Relaxed structures: I4/mmm In(101) on Fm-3m ScSe(100)

5 cells of In(101) on 3 of ScSe(100), with [1-3-1] along [001]; the film is strained by −1.5% and −5.0% in the plane and +5.2% along its normal. The learned potential PET-MAD placed the film on the substrate, for up to three pairs of terminations. DFT then relaxed up to 6 Å on each side of the interface, with the rest of the substrate held and the rest of the film rigid, and the same atoms of each slab alone.

The interface (In25Sc15Se15), relaxed in r2SCAN+rVV10:
55
Lattice="3.8564 3.8564 0 -7.7129 3.8564 0 0 0 38.4" pbc="T T F"
Se -1.93 1.918 6.606
Se -5.786 5.774 6.606
Se -1.93 5.774 6.606
Sc -3.858 3.846 6.962
Sc -0.002 3.846 6.962
Sc -3.858 7.703 6.962
Sc -1.929 1.918 9.389
Sc -5.785 5.774 9.389
Sc -1.929 5.774 9.389
Se -3.859 3.847 9.529
Se -0.003 3.847 9.529
Se -3.859 7.703 9.529
Sc 0 0 12.179
Se -1.928 1.928 12.179
Se 1.928 1.928 12.179
Sc -3.856 3.856 12.179
Sc 0 3.856 12.179
Se -1.928 5.785 12.179
Sc -1.948 1.911 14.888
Sc 1.916 1.929 14.882
Sc -1.931 5.784 14.885
Se -0.02 3.842 14.973
Se -3.862 3.856 14.967
Se 3.848 3.854 14.974
Se -1.999 1.875 17.562
Se 1.926 1.934 17.556
Se -1.914 5.803 17.555
Sc -0.1 3.768 18.068
Sc -7.695 3.86 18.13
Sc -3.836 3.908 18.227
In 0.138 1.673 20.726
In -5.3 3.228 20.811
In -2.098 3.931 20.761
In 0.952 4.714 20.777
In -4.407 6.197 20.755
In -1.578 2.072 23.408
In 1.53 2.83 23.399
In -6.966 3.624 23.437
In -3.866 4.403 23.446
In -0.801 5.169 23.43
In -1.561 2.028 26.469
In 1.524 2.799 26.469
In -6.96 3.57 26.469
In -3.875 4.341 26.469
In -0.79 5.113 26.469
In -3.34 2.526 29.271
In -0.255 3.297 29.271
In 2.83 4.069 29.271
In -5.654 4.84 29.271
In -2.569 5.611 29.271
In 0.282 1.498 32.064
In -5.117 3.041 32.064
In -2.031 3.812 32.064
In 1.054 4.584 32.064
In -4.345 6.126 32.064

The strained slab of I4/mmm In(101) alone (In25), relaxed in r2SCAN+rVV10:
25
Lattice="3.8564 3.8564 0 -7.7129 3.8564 0 0 0 25.6" pbc="T T F"
In 0.03 1.808 7.216
In -5.369 3.349 7.199
In -2.283 4.12 7.203
In 0.802 4.892 7.215
In -4.598 6.435 7.203
In -1.725 2.402 9.948
In 1.362 3.171 9.948
In -7.122 3.941 9.943
In -4.038 4.714 9.938
In -0.954 5.487 9.942
In -3.491 2.798 12.801
In -0.406 3.569 12.801
In 2.679 4.341 12.801
In -5.805 5.112 12.801
In -2.72 5.883 12.801
In 0.129 1.754 15.603
In -5.27 3.296 15.603
In -2.185 4.068 15.603
In 0.9 4.839 15.603
In -4.499 6.382 15.603
In -1.648 2.269 18.396
In 1.437 3.04 18.396
In -7.047 3.811 18.396
In -3.962 4.583 18.396
In -0.877 5.354 18.396
